Relaxed structures from a DFT study of an adlayer of chd on Ru(10-15)

They can include metastable forms and reference structures, such as a clean host or a free molecule. Learned potentials proposed many of the starting structures, and made any amorphous part.

A slab (C18H24Ru80), relaxed in rev-vdW-DF2 with the first 40 atoms held:
122
Lattice="12.5651 0 0 -1.1695 10.7792 0 0 0 25" pbc="T T F"
Ru 6.883 0.747 6
Ru 6.591 3.442 6
Ru 6.299 6.136 6
Ru 6.006 8.831 6
Ru 0.308 0.034 6.134
Ru 0.016 2.728 6.134
Ru -0.276 5.423 6.134
Ru -0.569 8.118 6.134
Ru 4.544 1.856 6.803
Ru 4.252 4.551 6.803
Ru 3.96 7.246 6.803
Ru 3.667 9.941 6.803
Ru 10.535 1.143 6.937
Ru 10.242 3.838 6.937
Ru 9.95 6.533 6.937
Ru 9.657 9.227 6.937
Ru 2.498 0.271 7.607
Ru 2.205 2.966 7.607
Ru 1.913 5.661 7.607
Ru 1.621 8.355 7.607
Ru 8.196 2.252 7.741
Ru 7.903 4.947 7.741
Ru 7.611 7.642 7.741
Ru 7.318 10.337 7.741
Ru 0.159 1.381 8.411
Ru -0.134 4.075 8.411
Ru -0.426 6.77 8.411
Ru -0.718 9.465 8.411
Ru 6.149 0.667 8.544
Ru 5.857 3.362 8.544
Ru 5.564 6.057 8.544
Ru 5.272 8.752 8.544
Ru 10.385 2.49 9.214
Ru 10.092 5.185 9.214
Ru 9.8 7.88 9.214
Ru 9.508 10.574 9.214
Ru 3.81 1.777 9.348
Ru 3.518 4.471 9.348
Ru 3.225 7.166 9.348
Ru 2.933 9.861 9.348
Ru 8.341 0.901 10.021
Ru 8.054 3.597 10.003
Ru 7.76 6.298 10.005
Ru 7.466 8.998 9.998
Ru 1.769 0.198 10.127
Ru 1.482 2.885 10.132
Ru 1.179 5.585 10.119
Ru 0.888 8.272 10.123
Ru 6.003 2.021 10.772
Ru 5.72 4.694 10.768
Ru 5.4 7.399 10.78
Ru 5.107 10.103 10.78
Ru 11.975 1.308 10.95
Ru 11.693 3.993 10.949
Ru 11.391 6.691 10.935
Ru 11.085 9.385 10.939
Ru 3.645 3.126 11.648
Ru 3.339 5.824 11.636
Ru 3.015 8.508 11.627
Ru 3.92 0.427 11.652
Ru 9.63 2.41 11.704
Ru 9.33 5.108 11.705
Ru 9.05 7.802 11.707
Ru 8.755 10.504 11.724
Ru 1.575 1.538 12.342
Ru 1.327 4.237 12.318
Ru 0.993 6.931 12.332
Ru 0.69 9.612 12.329
Ru 7.538 0.822 12.482
Ru 7.297 3.51 12.453
Ru 6.947 6.16 12.452
Ru 6.714 8.859 12.462
Ru 11.579 5.37 13.138
Ru 11.292 8.059 13.084
Ru 10.995 10.722 13.09
Ru 11.838 2.678 13.164
Ru 5.239 1.962 13.303
Ru 5.008 4.639 13.299
Ru 4.739 7.343 13.26
Ru 4.41 10.027 13.272
H 8.895 3.172 14.305
H 8.089 0.625 14.501
H 2.228 4.367 14.538
H 8.141 7.611 14.469
C 7.327 8.356 14.496
H 2.176 2.079 14.758
H 8.715 9.966 14.93
H 8.643 5.356 15.007
C 6.046 7.762 14.963
C 10.84 2.699 15.141
C 9.477 3.364 15.238
C 10.783 5.593 15.156
C 5.265 10.135 15.234
C 4.251 1.863 15.273
C 12.037 3.447 15.296
C 4.191 4.762 15.328
C 12.024 4.901 15.264
C 5.009 8.708 15.275
C 7.756 9.57 15.313
C 6.692 10.662 15.332
C 5.459 2.598 15.411
C 2.858 4.05 15.404
C 5.421 4.056 15.417
H 10.795 6.657 15.437
H 10.869 1.652 15.465
C 2.907 2.515 15.474
C 9.498 4.879 15.518
H 0.367 5.435 15.549
H 6.074 6.824 15.532
H 4.24 0.811 15.561
H 0.371 2.95 15.663
H 6.324 4.58 15.744
H 4.171 5.794 15.688
H 6.374 2.119 15.769
H 4.121 8.366 15.818
H 4.557 10.703 15.844
H 8.905 2.858 16.037
H 7.966 0.502 16.242
H 2.322 4.437 16.291
H 7.935 9.236 16.357
H 2.553 2.191 16.473
H 9.345 5.042 16.604

A slab (C18H24Ru80), relaxed in rev-vdW-DF2 with the first 40 atoms held:
122
Lattice="12.5651 0 0 -1.1695 10.7792 0 0 0 25" pbc="T T F"
Ru 6.883 0.747 6
Ru 6.591 3.442 6
Ru 6.299 6.136 6
Ru 6.006 8.831 6
Ru 0.308 0.034 6.134
Ru 0.016 2.728 6.134
Ru -0.276 5.423 6.134
Ru -0.569 8.118 6.134
Ru 4.544 1.856 6.803
Ru 4.252 4.551 6.803
Ru 3.96 7.246 6.803
Ru 3.667 9.941 6.803
Ru 10.535 1.143 6.937
Ru 10.242 3.838 6.937
Ru 9.95 6.533 6.937
Ru 9.657 9.227 6.937
Ru 2.498 0.271 7.607
Ru 2.205 2.966 7.607
Ru 1.913 5.661 7.607
Ru 1.621 8.355 7.607
Ru 8.196 2.252 7.741
Ru 7.903 4.947 7.741
Ru 7.611 7.642 7.741
Ru 7.318 10.337 7.741
Ru 0.159 1.381 8.411
Ru -0.134 4.075 8.411
Ru -0.426 6.77 8.411
Ru -0.718 9.465 8.411
Ru 6.149 0.667 8.544
Ru 5.857 3.362 8.544
Ru 5.564 6.057 8.544
Ru 5.272 8.752 8.544
Ru 10.385 2.49 9.214
Ru 10.092 5.185 9.214
Ru 9.8 7.88 9.214
Ru 9.508 10.574 9.214
Ru 3.81 1.777 9.348
Ru 3.518 4.471 9.348
Ru 3.225 7.166 9.348
Ru 2.933 9.861 9.348
Ru 8.346 0.901 10.009
Ru 8.047 3.602 10.002
Ru 7.75 6.297 10.013
Ru 7.469 8.991 10.021
Ru 1.775 0.197 10.123
Ru 1.477 2.886 10.128
Ru 1.179 5.578 10.13
Ru 0.889 8.274 10.112
Ru 6.01 2.019 10.782
Ru 5.707 4.706 10.799
Ru 5.409 7.419 10.764
Ru 5.128 10.11 10.774
Ru 11.97 1.302 10.942
Ru 11.69 3.986 10.922
Ru 11.384 6.685 10.935
Ru 11.092 9.385 10.935
Ru 3.927 0.412 11.627
Ru 3.316 5.8 11.617
Ru 3.037 8.511 11.629
Ru 9.614 2.411 11.715
Ru 3.635 3.123 11.656
Ru 9.331 5.092 11.696
Ru 9.064 7.794 11.71
Ru 8.751 10.498 11.741
Ru 1.586 1.514 12.324
Ru 1.3 4.245 12.335
Ru 0.996 6.942 12.322
Ru 0.697 9.618 12.315
Ru 7.591 0.812 12.459
Ru 7.295 3.483 12.462
Ru 7.021 6.231 12.536
Ru 6.672 8.947 12.478
Ru 11.89 2.672 13.143
Ru 11.559 5.36 13.122
Ru 11.309 8.061 13.079
Ru 11.005 10.707 13.083
Ru 4.656 7.353 13.224
Ru 5.26 1.871 13.311
Ru 4.991 4.663 13.322
Ru 4.369 10.034 13.297
H 6.104 3.322 13.909
H 2.253 1.237 14.519
H 1.78 4.008 14.457
H 8.851 6.367 14.54
C 7.769 6.22 14.594
C 6.991 7.415 14.603
H 7.521 8.389 14.555
H 1.344 9.748 14.618
C 10.891 4.614 15.121
C 5.63 7.417 15.107
C 4.197 1.822 15.246
C 0.073 2.84 15.213
C 11.266 3.217 15.197
H 7.761 4.133 15.162
H 9.832 4.845 15.212
C 5.757 4.93 15.332
C 11.876 5.636 15.265
C 4.981 6.139 15.303
C 3.405 9.746 15.255
C 2.955 0.977 15.351
C 5.495 1.28 15.447
H 10.489 2.485 15.437
C 1.165 3.884 15.395
C 7.263 5.079 15.447
C 1.987 10.239 15.389
C 4.519 10.617 15.431
H 4.032 2.86 15.54
H 0.302 1.837 15.582
H 1.409 6.031 15.603
H 11.511 6.627 15.569
H 3.509 8.705 15.563
H 5.313 8.267 15.706
C 0.657 5.261 15.844
H 3.986 6.136 15.76
H 5.475 10.242 15.807
H 6.298 1.893 15.865
H 5.339 4.13 15.954
H 1.907 3.517 16.126
H 2.417 1.29 16.266
H 1.595 9.845 16.348
H 7.532 5.27 16.512
H 0.551 5.25 16.948

A slab (C18H24Ru80), relaxed in rev-vdW-DF2 with the first 40 atoms held:
122
Lattice="12.5651 0 0 -1.1695 10.7792 0 0 0 25" pbc="T T F"
Ru 6.883 0.747 6
Ru 6.591 3.442 6
Ru 6.299 6.136 6
Ru 6.006 8.831 6
Ru 0.308 0.034 6.134
Ru 0.016 2.728 6.134
Ru -0.276 5.423 6.134
Ru -0.569 8.118 6.134
Ru 4.544 1.856 6.803
Ru 4.252 4.551 6.803
Ru 3.96 7.246 6.803
Ru 3.667 9.941 6.803
Ru 10.535 1.143 6.937
Ru 10.242 3.838 6.937
Ru 9.95 6.533 6.937
Ru 9.657 9.227 6.937
Ru 2.498 0.271 7.607
Ru 2.205 2.966 7.607
Ru 1.913 5.661 7.607
Ru 1.621 8.355 7.607
Ru 8.196 2.252 7.741
Ru 7.903 4.947 7.741
Ru 7.611 7.642 7.741
Ru 7.318 10.337 7.741
Ru 0.159 1.381 8.411
Ru -0.134 4.075 8.411
Ru -0.426 6.77 8.411
Ru -0.718 9.465 8.411
Ru 6.149 0.667 8.544
Ru 5.857 3.362 8.544
Ru 5.564 6.057 8.544
Ru 5.272 8.752 8.544
Ru 10.385 2.49 9.214
Ru 10.092 5.185 9.214
Ru 9.8 7.88 9.214
Ru 9.508 10.574 9.214
Ru 3.81 1.777 9.348
Ru 3.518 4.471 9.348
Ru 3.225 7.166 9.348
Ru 2.933 9.861 9.348
Ru 8.337 0.91 10.012
Ru 8.048 3.599 10.015
Ru 7.757 6.291 10.013
Ru 7.468 8.988 10.003
Ru 1.766 0.193 10.122
Ru 1.473 2.879 10.121
Ru 1.181 5.584 10.121
Ru 0.898 8.275 10.127
Ru 6.001 2.013 10.796
Ru 5.703 4.72 10.763
Ru 5.422 7.411 10.767
Ru 5.132 10.096 10.771
Ru 11.978 1.293 10.935
Ru 11.671 3.989 10.937
Ru 11.394 6.695 10.941
Ru 11.112 9.381 10.949
Ru 3.924 0.422 11.65
Ru 3.616 3.099 11.633
Ru 3.322 5.81 11.63
Ru 3.061 8.51 11.645
Ru 9.635 2.397 11.717
Ru 9.355 5.115 11.701
Ru 9.044 7.794 11.701
Ru 8.743 10.495 11.713
Ru 1.579 1.533 12.338
Ru 1.27 4.218 12.327
Ru 0.995 6.921 12.335
Ru 0.746 9.625 12.321
Ru 6.701 8.904 12.45
Ru 7.559 0.78 12.455
Ru 7.342 3.529 12.542
Ru 6.962 6.232 12.472
Ru 11.872 2.66 13.085
Ru 11.589 5.326 13.084
Ru 10.99 10.733 13.147
Ru 4.952 4.637 13.215
Ru 11.279 8.04 13.152
Ru 5.289 1.907 13.315
Ru 4.671 7.324 13.287
Ru 4.406 9.984 13.305
H 8.344 8.152 14.428
H 9.257 3.751 14.493
H 6.312 1.139 14.6
C 8.182 3.538 14.565
C 7.306 4.668 14.583
H 7.752 5.685 14.572
H 1.576 9.434 14.575
H 1.699 7.144 14.692
H 8.081 10.377 14.869
C 5.944 4.536 15.083
C 10.361 7.855 15.142
C 5.398 3.188 15.204
C 10.182 10.744 15.173
H 8.434 1.517 15.264
C 3.769 7.042 15.267
C 8.973 8.445 15.297
C 11.529 8.65 15.291
C 3.526 9.924 15.323
C 11.447 10.102 15.271
C 6.337 2.042 15.422
H 10.447 6.801 15.438
C 2.381 7.603 15.446
C 4.93 7.857 15.403
C 2.245 9.134 15.414
C 4.802 9.309 15.426
H 11.317 1.02 15.478
C 7.819 2.403 15.492
C 8.911 9.977 15.479
H 3.834 5.994 15.565
H -0.115 8.186 15.639
H -0.231 10.671 15.557
H 4.588 0.17 15.683
H 4.441 3.116 15.734
H 5.569 5.315 15.751
H 5.877 7.432 15.751
H 5.662 9.881 15.787
H 8.499 7.962 16.174
H 6.013 1.44 16.287
H 1.718 9.47 16.327
H 2.008 7.229 16.42
H 8.056 2.702 16.534
H 8.657 10.2 16.534

A slab (C18H24Ru80), relaxed in rev-vdW-DF2 with the first 40 atoms held:
122
Lattice="12.5651 0 0 -1.1695 10.7792 0 0 0 25" pbc="T T F"
Ru 6.883 0.747 6
Ru 6.591 3.442 6
Ru 6.299 6.136 6
Ru 6.006 8.831 6
Ru 0.308 0.034 6.134
Ru 0.016 2.728 6.134
Ru -0.276 5.423 6.134
Ru -0.569 8.118 6.134
Ru 4.544 1.856 6.803
Ru 4.252 4.551 6.803
Ru 3.96 7.246 6.803
Ru 3.667 9.941 6.803
Ru 10.535 1.143 6.937
Ru 10.242 3.838 6.937
Ru 9.95 6.533 6.937
Ru 9.657 9.227 6.937
Ru 2.498 0.271 7.607
Ru 2.205 2.966 7.607
Ru 1.913 5.661 7.607
Ru 1.621 8.355 7.607
Ru 8.196 2.252 7.741
Ru 7.903 4.947 7.741
Ru 7.611 7.642 7.741
Ru 7.318 10.337 7.741
Ru 0.159 1.381 8.411
Ru -0.134 4.075 8.411
Ru -0.426 6.77 8.411
Ru -0.718 9.465 8.411
Ru 6.149 0.667 8.544
Ru 5.857 3.362 8.544
Ru 5.564 6.057 8.544
Ru 5.272 8.752 8.544
Ru 10.385 2.49 9.214
Ru 10.092 5.185 9.214
Ru 9.8 7.88 9.214
Ru 9.508 10.574 9.214
Ru 3.81 1.777 9.348
Ru 3.518 4.471 9.348
Ru 3.225 7.166 9.348
Ru 2.933 9.861 9.348
Ru 8.338 0.912 10.009
Ru 8.058 3.596 10.011
Ru 7.76 6.29 10.011
Ru 7.469 8.99 10.009
Ru 1.761 0.193 10.139
Ru 1.478 2.884 10.13
Ru 1.184 5.575 10.112
Ru 0.899 8.283 10.127
Ru 6.001 2.006 10.788
Ru 5.708 4.717 10.789
Ru 5.42 7.409 10.764
Ru 5.129 10.097 10.756
Ru 11.965 1.285 10.947
Ru 11.667 4.001 10.912
Ru 11.381 6.688 10.926
Ru 11.1 9.377 10.953
Ru 3.911 0.423 11.637
Ru 3.637 3.121 11.648
Ru 3.339 5.818 11.633
Ru 3.075 8.509 11.645
Ru 9.624 2.403 11.743
Ru 9.322 5.095 11.73
Ru 9.04 7.788 11.705
Ru 8.752 10.492 11.706
Ru 1.562 1.52 12.348
Ru 1.02 6.952 12.299
Ru 0.743 9.615 12.316
Ru 1.277 4.216 12.372
Ru 7.531 0.817 12.472
Ru 7.25 3.512 12.475
Ru 6.95 6.215 12.475
Ru 6.69 8.912 12.452
Ru 11.778 2.622 13.129
Ru 11.628 5.334 13.116
Ru 11.309 8.001 13.139
Ru 5.316 1.959 13.219
Ru 5.037 4.621 13.222
Ru 10.968 10.676 13.165
Ru 4.733 7.309 13.329
Ru 4.403 10.03 13.309
H 8.23 9.522 14.304
H 2.133 2.233 14.411
C 1.578 4.37 14.54
H 2.44 5.045 14.627
H 2.192 7.638 14.628
C 0.309 5.043 14.915
H 8.42 7.302 14.946
C 11.714 4.223 15.109
C 10.547 7.501 15.144
C 10.051 10.326 15.14
C 11.913 2.784 15.246
C 1.851 3.002 15.184
C 8.839 9.421 15.234
C 11.64 8.402 15.261
C 5.169 9.529 15.336
C 11.373 9.823 15.261
H 0.357 6.03 15.383
H 10.742 6.469 15.427
C 5.29 8.076 15.383
C 3.894 10.148 15.436
H 11.047 0.557 15.499
H 10.79 4.636 15.527
C 4.151 7.236 15.456
C 9.144 7.939 15.487
H 1.775 9.764 15.466
H 6.073 10.117 15.501
H 6.271 7.657 15.619
C 2.754 7.823 15.569
H 0.065 8.065 15.572
H -0.379 10.477 15.58
H 11.024 2.291 15.664
H 5.042 0.415 15.763
H 2.749 3.062 15.828
H 4.292 6.23 15.861
C 2.7 9.333 15.884
C 0.652 2.477 15.968
H 8.194 9.808 16.042
H 0.765 1.408 16.185
H 2.207 7.268 16.353
H 9.004 7.721 16.566
H 0.62 2.992 16.95
H 2.631 9.459 16.984

A slab (C24H32Ru80), relaxed in rev-vdW-DF2 with the first 40 atoms held:
136
Lattice="12.5651 0 0 -1.1695 10.7792 0 0 0 25" pbc="T T F"
Ru 6.883 0.747 6
Ru 6.591 3.442 6
Ru 6.299 6.136 6
Ru 6.006 8.831 6
Ru 0.308 0.034 6.134
Ru 0.016 2.728 6.134
Ru -0.276 5.423 6.134
Ru -0.569 8.118 6.134
Ru 4.544 1.856 6.803
Ru 4.252 4.551 6.803
Ru 3.96 7.246 6.803
Ru 3.667 9.941 6.803
Ru 10.535 1.143 6.937
Ru 10.242 3.838 6.937
Ru 9.95 6.533 6.937
Ru 9.657 9.227 6.937
Ru 2.498 0.271 7.607
Ru 2.205 2.966 7.607
Ru 1.913 5.661 7.607
Ru 1.621 8.355 7.607
Ru 8.196 2.252 7.741
Ru 7.903 4.947 7.741
Ru 7.611 7.642 7.741
Ru 7.318 10.337 7.741
Ru 0.159 1.381 8.411
Ru -0.134 4.075 8.411
Ru -0.426 6.77 8.411
Ru -0.718 9.465 8.411
Ru 6.149 0.667 8.544
Ru 5.857 3.362 8.544
Ru 5.564 6.057 8.544
Ru 5.272 8.752 8.544
Ru 10.385 2.49 9.214
Ru 10.092 5.185 9.214
Ru 9.8 7.88 9.214
Ru 9.508 10.574 9.214
Ru 3.81 1.777 9.348
Ru 3.518 4.471 9.348
Ru 3.225 7.166 9.348
Ru 2.933 9.861 9.348
Ru 8.341 0.909 10.003
Ru 8.051 3.605 9.994
Ru 7.754 6.289 10.017
Ru 7.465 8.988 10.002
Ru 1.765 0.196 10.137
Ru 1.472 2.888 10.137
Ru 1.183 5.587 10.127
Ru 0.9 8.28 10.14
Ru 5.987 2.007 10.778
Ru 5.694 4.712 10.773
Ru 5.411 7.411 10.777
Ru 5.133 10.085 10.764
Ru 11.968 1.28 10.912
Ru 11.674 3.981 10.909
Ru 11.381 6.715 10.92
Ru 11.101 9.383 10.948
Ru 3.912 0.442 11.646
Ru 3.618 3.118 11.62
Ru 3.345 5.821 11.636
Ru 9.644 2.406 11.708
Ru 9.338 5.108 11.73
Ru 9.041 7.798 11.694
Ru 3.055 8.514 11.653
Ru 8.748 10.498 11.704
Ru 1.547 1.524 12.343
Ru 0.989 6.953 12.322
Ru 0.735 9.624 12.323
Ru 7.541 0.767 12.447
Ru 1.291 4.213 12.385
Ru 7.313 3.482 12.46
Ru 6.953 6.216 12.477
Ru 6.695 8.904 12.453
Ru 11.79 2.664 13.131
Ru 11.507 5.308 13.085
Ru 11.226 8.051 13.154
Ru 10.972 10.734 13.158
Ru 5.348 1.959 13.266
Ru 5.008 4.634 13.271
Ru 4.652 7.353 13.318
Ru 4.408 10.036 13.305
H 8.184 8.379 14.265
H 8.851 2.366 14.445
H 3.003 4.632 14.431
H 2.021 1.998 14.487
C 7.998 3.064 14.481
C 1.988 4.196 14.468
H 7.402 6.076 14.523
H 1.862 8.236 14.516
C 0.963 5.176 14.675
H 1.258 6.227 14.742
C 6.757 2.398 14.935
H 9.274 4.75 14.918
H 8.045 10.585 14.941
C -0.378 4.809 15.057
C 10.121 7.851 15.071
C 1.902 2.864 15.194
C 11.983 3.336 15.192
C 5.826 4.713 15.248
C 8.784 8.554 15.193
C 10.171 10.719 15.176
C 5.667 3.269 15.272
C 8.35 4.29 15.309
C 7.223 5.315 15.347
H 10.084 6.787 15.319
C 3.698 7.412 15.341
C 11.353 8.527 15.298
C 11.383 9.978 15.275
C 4.976 8.027 15.406
C 5.094 9.48 15.354
C 3.932 10.295 15.44
H 11.37 0.981 15.492
H 6.849 1.446 15.469
C 2.424 8.229 15.474
H 6.081 9.911 15.536
C 8.851 10.058 15.484
H 1.789 10.302 15.587
H -0.255 10.471 15.574
H 11.009 3.1 15.655
H 11.655 5.501 15.728
H 3.611 6.381 15.691
H -0.348 7.992 15.699
H 5.232 0.545 15.778
H 4.819 2.86 15.833
H 5.844 7.464 15.757
H 2.762 2.765 15.883
H 5.083 5.231 15.865
C 2.639 9.681 15.913
C 0.593 2.724 15.964
H 8.213 8.056 15.996
H 0.423 1.675 16.241
H 1.769 7.728 16.21
H 8.559 3.956 16.349
H 7.301 5.928 16.265
H 8.661 10.223 16.564
H 0.695 3.282 16.919
H 2.654 9.724 17.022

A slab (C24H32Ru80), relaxed in rev-vdW-DF2 with the first 40 atoms held:
136
Lattice="12.5651 0 0 -1.1695 10.7792 0 0 0 25" pbc="T T F"
Ru 6.883 0.747 6
Ru 6.591 3.442 6
Ru 6.299 6.136 6
Ru 6.006 8.831 6
Ru 0.308 0.034 6.134
Ru 0.016 2.728 6.134
Ru -0.276 5.423 6.134
Ru -0.569 8.118 6.134
Ru 4.544 1.856 6.803
Ru 4.252 4.551 6.803
Ru 3.96 7.246 6.803
Ru 3.667 9.941 6.803
Ru 10.535 1.143 6.937
Ru 10.242 3.838 6.937
Ru 9.95 6.533 6.937
Ru 9.657 9.227 6.937
Ru 2.498 0.271 7.607
Ru 2.205 2.966 7.607
Ru 1.913 5.661 7.607
Ru 1.621 8.355 7.607
Ru 8.196 2.252 7.741
Ru 7.903 4.947 7.741
Ru 7.611 7.642 7.741
Ru 7.318 10.337 7.741
Ru 0.159 1.381 8.411
Ru -0.134 4.075 8.411
Ru -0.426 6.77 8.411
Ru -0.718 9.465 8.411
Ru 6.149 0.667 8.544
Ru 5.857 3.362 8.544
Ru 5.564 6.057 8.544
Ru 5.272 8.752 8.544
Ru 10.385 2.49 9.214
Ru 10.092 5.185 9.214
Ru 9.8 7.88 9.214
Ru 9.508 10.574 9.214
Ru 3.81 1.777 9.348
Ru 3.518 4.471 9.348
Ru 3.225 7.166 9.348
Ru 2.933 9.861 9.348
Ru 8.333 0.911 10.009
Ru 8.048 3.597 10.011
Ru 7.757 6.293 10.008
Ru 7.468 8.991 10.001
Ru 1.765 0.194 10.138
Ru 1.473 2.882 10.128
Ru 1.183 5.574 10.118
Ru 0.902 8.284 10.131
Ru 6 2.013 10.793
Ru 5.704 4.721 10.763
Ru 5.423 7.411 10.767
Ru 5.132 10.099 10.769
Ru 11.975 1.281 10.931
Ru 11.681 3.998 10.906
Ru 11.388 6.697 10.929
Ru 11.108 9.376 10.951
Ru 3.622 3.107 11.634
Ru 3.33 5.808 11.632
Ru 3.064 8.511 11.649
Ru 3.914 0.425 11.651
Ru 9.641 2.403 11.708
Ru 9.348 5.103 11.687
Ru 9.045 7.794 11.694
Ru 8.748 10.494 11.711
Ru 1.558 1.513 12.348
Ru 1.008 6.957 12.312
Ru 0.74 9.62 12.323
Ru 1.264 4.202 12.397
Ru 6.698 8.909 12.447
Ru 7.561 0.782 12.451
Ru 7.347 3.526 12.537
Ru 6.966 6.239 12.466
Ru 11.788 2.632 13.116
Ru 11.611 5.328 13.117
Ru 11.28 8.015 13.148
Ru 4.976 4.646 13.219
Ru 10.95 10.687 13.165
Ru 5.289 1.919 13.308
Ru 4.697 7.328 13.296
Ru 4.391 9.994 13.302
H 8.28 7.783 14.45
H 9.271 3.686 14.452
H 1.868 7.309 14.513
H 6.292 1.14 14.602
H 2.108 2.277 14.615
C 8.202 3.495 14.553
C 1.477 4.383 14.588
C 7.355 4.645 14.581
H 2.362 5.029 14.639
H 7.824 5.647 14.564
H 8.008 10.034 14.719
H 1.505 9.527 14.818
C 0.233 5.104 14.957
C 5.992 4.544 15.081
C 10.324 7.602 15.099
H 8.421 1.46 15.228
C 11.754 2.882 15.228
C 5.425 3.206 15.203
C 11.615 4.337 15.156
C 10.071 10.454 15.158
C 1.708 3.048 15.317
C 3.856 7.127 15.316
C 8.923 8.139 15.282
C 11.478 8.406 15.293
C 11.347 9.845 15.27
C 3.53 10 15.321
C 6.341 2.039 15.419
H 0.297 6.099 15.397
H 10.415 6.548 15.357
C 2.445 7.657 15.404
C 4.99 7.979 15.405
C 4.83 9.428 15.412
C 8.802 9.668 15.4
H 11.17 0.7 15.504
C 7.831 2.361 15.475
C 2.285 9.177 15.525
H 10.836 2.408 15.607
H 10.741 4.787 15.639
H -0.348 10.43 15.573
H 4.565 0.253 15.651
H 4.476 3.148 15.744
H 5.635 5.333 15.747
H 3.957 6.104 15.682
H 5.949 7.577 15.746
H -0.157 7.979 15.669
H 5.68 10.021 15.761
C 0.449 2.514 16.004
H 2.5 3.18 16.079
H 0.532 1.434 16.176
H 8.508 7.67 16.196
H 6.006 1.45 16.289
H 1.959 7.168 16.269
H 8.464 9.924 16.424
H 8.092 2.644 16.518
H 1.9 9.419 16.537
H 0.368 2.983 17.006

A slab (C24H32Ru80), relaxed in rev-vdW-DF2 with the first 40 atoms held:
136
Lattice="12.5651 0 0 -1.1695 10.7792 0 0 0 25" pbc="T T F"
Ru 6.883 0.747 6
Ru 6.591 3.442 6
Ru 6.299 6.136 6
Ru 6.006 8.831 6
Ru 0.308 0.034 6.134
Ru 0.016 2.728 6.134
Ru -0.276 5.423 6.134
Ru -0.569 8.118 6.134
Ru 4.544 1.856 6.803
Ru 4.252 4.551 6.803
Ru 3.96 7.246 6.803
Ru 3.667 9.941 6.803
Ru 10.535 1.143 6.937
Ru 10.242 3.838 6.937
Ru 9.95 6.533 6.937
Ru 9.657 9.227 6.937
Ru 2.498 0.271 7.607
Ru 2.205 2.966 7.607
Ru 1.913 5.661 7.607
Ru 1.621 8.355 7.607
Ru 8.196 2.252 7.741
Ru 7.903 4.947 7.741
Ru 7.611 7.642 7.741
Ru 7.318 10.337 7.741
Ru 0.159 1.381 8.411
Ru -0.134 4.075 8.411
Ru -0.426 6.77 8.411
Ru -0.718 9.465 8.411
Ru 6.149 0.667 8.544
Ru 5.857 3.362 8.544
Ru 5.564 6.057 8.544
Ru 5.272 8.752 8.544
Ru 10.385 2.49 9.214
Ru 10.092 5.185 9.214
Ru 9.8 7.88 9.214
Ru 9.508 10.574 9.214
Ru 3.81 1.777 9.348
Ru 3.518 4.471 9.348
Ru 3.225 7.166 9.348
Ru 2.933 9.861 9.348
Ru 8.343 0.907 9.999
Ru 8.052 3.612 9.996
Ru 7.753 6.29 10.023
Ru 7.467 8.986 10.003
Ru 1.77 0.183 10.126
Ru 1.471 2.893 10.126
Ru 1.185 5.583 10.124
Ru 0.897 8.273 10.139
Ru 5.988 2.01 10.776
Ru 5.695 4.715 10.776
Ru 5.414 7.409 10.771
Ru 5.135 10.084 10.763
Ru 11.969 1.285 10.916
Ru 11.68 3.998 10.913
Ru 11.389 6.694 10.945
Ru 11.103 9.381 10.954
Ru 3.92 0.441 11.636
Ru 3.611 3.119 11.621
Ru 9.625 2.414 11.7
Ru 9.35 5.108 11.717
Ru 3.34 5.824 11.656
Ru 9.044 7.798 11.698
Ru 3.056 8.511 11.653
Ru 8.748 10.501 11.702
Ru 1.587 1.492 12.307
Ru 0.985 6.93 12.339
Ru 0.735 9.617 12.32
Ru 7.55 0.781 12.44
Ru 1.285 4.186 12.402
Ru 7.302 3.483 12.46
Ru 6.945 6.221 12.484
Ru 6.704 8.902 12.453
Ru 11.875 2.647 13.099
Ru 11.562 5.333 13.147
Ru 10.99 10.744 13.146
Ru 11.215 8.062 13.169
Ru 5.337 1.967 13.262
Ru 4.98 4.647 13.26
Ru 4.656 7.377 13.323
Ru 4.411 10.05 13.285
H 8.145 8.544 14.237
H 8.773 2.395 14.484
C 7.921 3.094 14.504
H 7.324 6.133 14.54
H 2.497 3.098 14.566
C 1.579 3.703 14.559
H 2.156 5.787 14.65
H 1.85 7.968 14.698
H 9.178 4.797 14.88
H 7.998 10.757 14.862
C 6.675 2.435 14.959
C 0.399 2.902 14.955
C 10.075 8.037 15.072
C 11.287 0.123 15.157
C 11.729 3.591 15.16
C 5.754 4.755 15.244
C 8.737 8.736 15.17
H 1.694 10.208 15.166
C 5.584 3.316 15.271
C 8.275 4.336 15.305
C 1.758 5.017 15.329
C 11.777 5.049 15.257
C 11.3 8.724 15.299
C 11.329 10.172 15.292
H 0.563 1.922 15.407
C 7.146 5.358 15.354
H 10.035 6.986 15.353
C 3.85 7.549 15.403
C 5.058 8.278 15.402
C 5.048 9.731 15.352
C 8.79 10.243 15.438
C 3.812 10.438 15.354
H 11.307 1.162 15.48
H 6.761 1.501 15.522
H 10.864 3.071 15.589
C 2.503 8.226 15.555
H 5.986 10.248 15.566
H -0.32 10.664 15.627
H 5.001 0.706 15.657
H 10.871 5.466 15.714
H 5.991 7.789 15.691
H -0.398 8.196 15.7
C 2.524 9.752 15.732
H 4.717 2.922 15.816
H 5.002 5.273 15.846
H 3.878 6.539 15.801
C 0.466 5.5 15.991
H 8.161 8.242 15.973
H 2.533 4.866 16.109
H 0.477 6.588 16.113
H 8.515 4.022 16.345
H 7.22 5.963 16.277
H 2.022 7.782 16.442
H 8.567 10.428 16.509
H 2.337 9.992 16.799
H 0.406 5.076 17.014
